Relaxed structures from a DFT study of these cases:
- solid Ti(C5H10NO2)4 (C5H10NO2 has SMILES CCN(CC)C(=O)[O-]); molecular crystal, 4 formula units per primitive cell, an ordered model of a disordered crystal
- gaseous Ti(C5H10NO2)4 (C5H10NO2 has SMILES CCN(CC)C(=O)[O-]); 4 formula units per primitive cell, an ordered model of a disordered crystal

They can include metastable forms, forms that only their symmetry keeps from distorting, and reference structures, such as a clean host or a free molecule. Many lattices were held, and may come from another functional.

The crystal (Ti(C5H10NO2)4), relaxed in rev-vdW-DF2 with the lattice free:
{"group": "P2_1/c", "cell": {"a": 13.77, "b": 11.629, "c": 17.712, "beta": 115.17}, "sites": [["C", "4e", 0.0209, 0.1665, 0.9839], ["C", "4e", 0.0428, 0.2317, 0.1959], ["C", "4e", 0.0487, 0.2309, 0.2838], ["C", "4e", 0.0502, 0.5329, 0.1202], ["C", "4e", 0.0683, 0.5671, 0.2086], ["C", "4e", 0.1315, 0.7343, 0.7272], ["C", "4e", 0.1422, 0.16, 0.0147], ["C", "4e", 0.1803, 0.5292, 0.4624], ["C", "4e", 0.2062, 0.5057, 0.6067], ["C", "4e", 0.2854, 0.5243, 0.4531], ["C", "4e", 0.2982, 0.0941, 0.4967], ["C", "4e", 0.3126, 0.536, 0.8931], ["C", "4e", 0.3164, 0.6768, 0.0524], ["C", "4e", 0.3663, 0.2122, 0.8129], ["C", "4e", 0.3784, 0.1847, 0.7332], ["C", "4e", 0.3813, 0.1904, 0.5253], ["C", "4e", 0.3941, 0.5955, 0.0386], ["C", "4e", 0.402, 0.5312, 0.2547], ["C", "4e", 0.4589, 0.5675, 0.3461], ["C", "4e", 0.4614, 0.587, 0.7601], ["H", "4e", 0.0022, 0.6292, 0.4691], ["H", "4e", 0.0071, 0.7437, 0.0269], ["H", "4e", 0.0123, 0.521, 0.2276], ["H", "4e", 0.0205, 0.6194, 0.5751], ["H", "4e", 0.0237, 0.713, 0.8453], ["H", "4e", 0.0313, 0.144, 0.1704], ["H", "4e", 0.033, 0.0509, 0.4249], ["H", "4e", 0.0648, 0.0598, 0.6172], ["H", "4e", 0.0656, 0.1824, 0.8115], ["H", "4e", 0.1052, 0.5808, 0.1013], ["H", "4e", 0.1125, 0.0008, 0.9049], ["H", "4e", 0.1134, 0.1726, 0.3235], ["H", "4e", 0.1188, 0.2369, 0.6969], ["H", "4e", 0.1507, 0.5451, 0.2532], ["H", "4e", 0.1632, 0.6183, 0.4734], ["H", "4e", 0.1673, 0.1954, 0.968], ["H", "4e", 0.1831, 0.2094, 0.0727], ["H", "4e", 0.225, 0.1215, 0.4428], ["H", "4e", 0.2597, 0.6302, 0.0705], ["H", "4e", 0.2699, 0.7249, 0.9947], ["H", "4e", 0.2748, 0.0704, 0.5471], ["H", "4e", 0.2799, 0.5782, 0.4003], ["H", "4e", 0.2981, 0.1734, 0.6808], ["H", "4e", 0.3049, 0.0643, 0.9423], ["H", "4e", 0.3148, 0.5231, 0.2349], ["H", "4e", 0.3201, 0.1452, 0.8273], ["H", "4e", 0.3247, 0.205, 0.3059], ["H", "4e", 0.3519, 0.5571, 0.5099], ["H", "4e", 0.3532, 0.2374, 0.051], ["H", "4e", 0.3587, 0.7389, 0.1026], ["H", "4e", 0.3956, 0.2227, 0.4726], ["H", "4e", 0.4136, 0.5978, 0.2154], ["H", "4e", 0.4182, 0.2437, 0.2172], ["H", "4e", 0.4259, 0.6499, 0.3551], ["H", "4e", 0.4442, 0.548, 0.0959], ["H", "4e", 0.4459, 0.2187, 0.866], ["H", "4e", 0.4485, 0.6437, 0.0196], ["H", "4e", 0.4501, 0.5025, 0.3879], ["H", "4e", 0.4549, 0.0793, 0.1365], ["H", "4e", 0.4584, 0.1612, 0.5742], ["N", "4e", 0.0519, 0.6907, 0.2155], ["N", "4e", 0.1814, 0.0414, 0.0313], ["N", "4e", 0.3374, 0.5107, 0.9732], ["N", "4e", 0.4404, 0.0801, 0.7384], ["O", "4e", 0.1186, 0.6239, 0.7325], ["O", "4e", 0.2006, 0.0504, 0.1675], ["O", "4e", 0.224, 0.7337, 0.2331], ["O", "4e", 0.2393, 0.6115, 0.6224], ["O", "4e", 0.2617, 0.0332, 0.3319], ["O", "4e", 0.3404, 0.6343, 0.8727], ["O", "4e", 0.4079, 0.0056, 0.2605], ["O", "4e", 0.4135, 0.683, 0.7582], ["Ti", "4e", 0.2751, 0.5915, 0.7479]]}

A free molecule (20 C, 40 H, 4 N, 8 O and 1 Ti atoms), relaxed in rev-vdW-DF2:
73
pbc="F F F"
H -3.317 0.588 -2.926
H -4.069 -0.044 -4.413
H -3.159 1.486 -4.464
H -1.329 2.938 -4.503
H 0.364 3.396 -4.817
H -0.134 2.921 -3.172
H -5.839 -0.186 0.463
H -4.292 -0.36 -0.407
H -5.346 1.052 -0.72
H -2.619 2.941 -1.764
H -3.37 4.516 -1.399
H -4.375 3.045 -1.446
H 2.577 3.633 1.738
H 4.296 3.945 2.108
H 3.163 3.544 3.424
H 2.69 -1.601 3.504
H 4.232 -0.78 3.876
H 3.079 -1.145 5.185
H 3.724 -2.399 1.036
H 4.862 -3.671 0.522
H 3.73 -3.985 1.861
H 1.752 -4.631 2.913
H 0.084 -5.238 3.048
H 0.374 -3.497 2.79
H -2.007 -1.322 -3.888
H -1.775 -0.42 -5.404
H 1.142 1.093 -4.324
H -0.081 1.033 -5.615
H -4.922 1.863 1.643
H -3.953 0.404 1.96
H -2.134 3.681 0.583
H -3.874 3.72 0.947
H 3.96 1.652 1.112
H 4.597 1.538 2.77
H 1.402 0.432 4.152
H 2.903 1.285 4.578
H 2.988 -3.491 -1.096
H 2.918 -5.071 -0.282
H 1.029 -5.713 0.741
H -0.393 -4.644 0.69
O 0.674 0.603 -1.95
O -1.084 -0.698 -1.724
O -0.862 1.671 0.027
O -1.835 -0.131 0.826
O 1.774 1.008 0.387
O 0.703 -0.156 1.914
O 1.584 -1.561 -0.512
O -0.291 -2.203 0.439
N -0.698 0.289 -3.778
N -3.056 1.825 0.732
N 2.602 0.992 2.542
N 1.426 -3.733 0.257
C -3.189 0.483 -4.013
C -0.283 2.716 -4.242
C -4.977 0.365 0.057
C -3.389 3.441 -1.159
C 3.422 3.331 2.375
C 3.163 -0.833 4.133
C 3.841 -3.482 0.889
C 0.727 -4.507 2.534
C -1.918 -0.313 -4.317
C 0.079 1.262 -4.549
C -4.258 1.116 1.179
C -3.104 3.231 0.329
C 3.726 1.848 2.168
C 2.473 0.514 3.918
C 2.816 -3.985 -0.128
C 0.654 -4.715 1.021
C -0.359 0.063 -2.489
C -1.92 1.118 0.539
C 1.697 0.624 1.61
C 0.897 -2.506 0.056
Ti 0.085 -0.186 -0.075
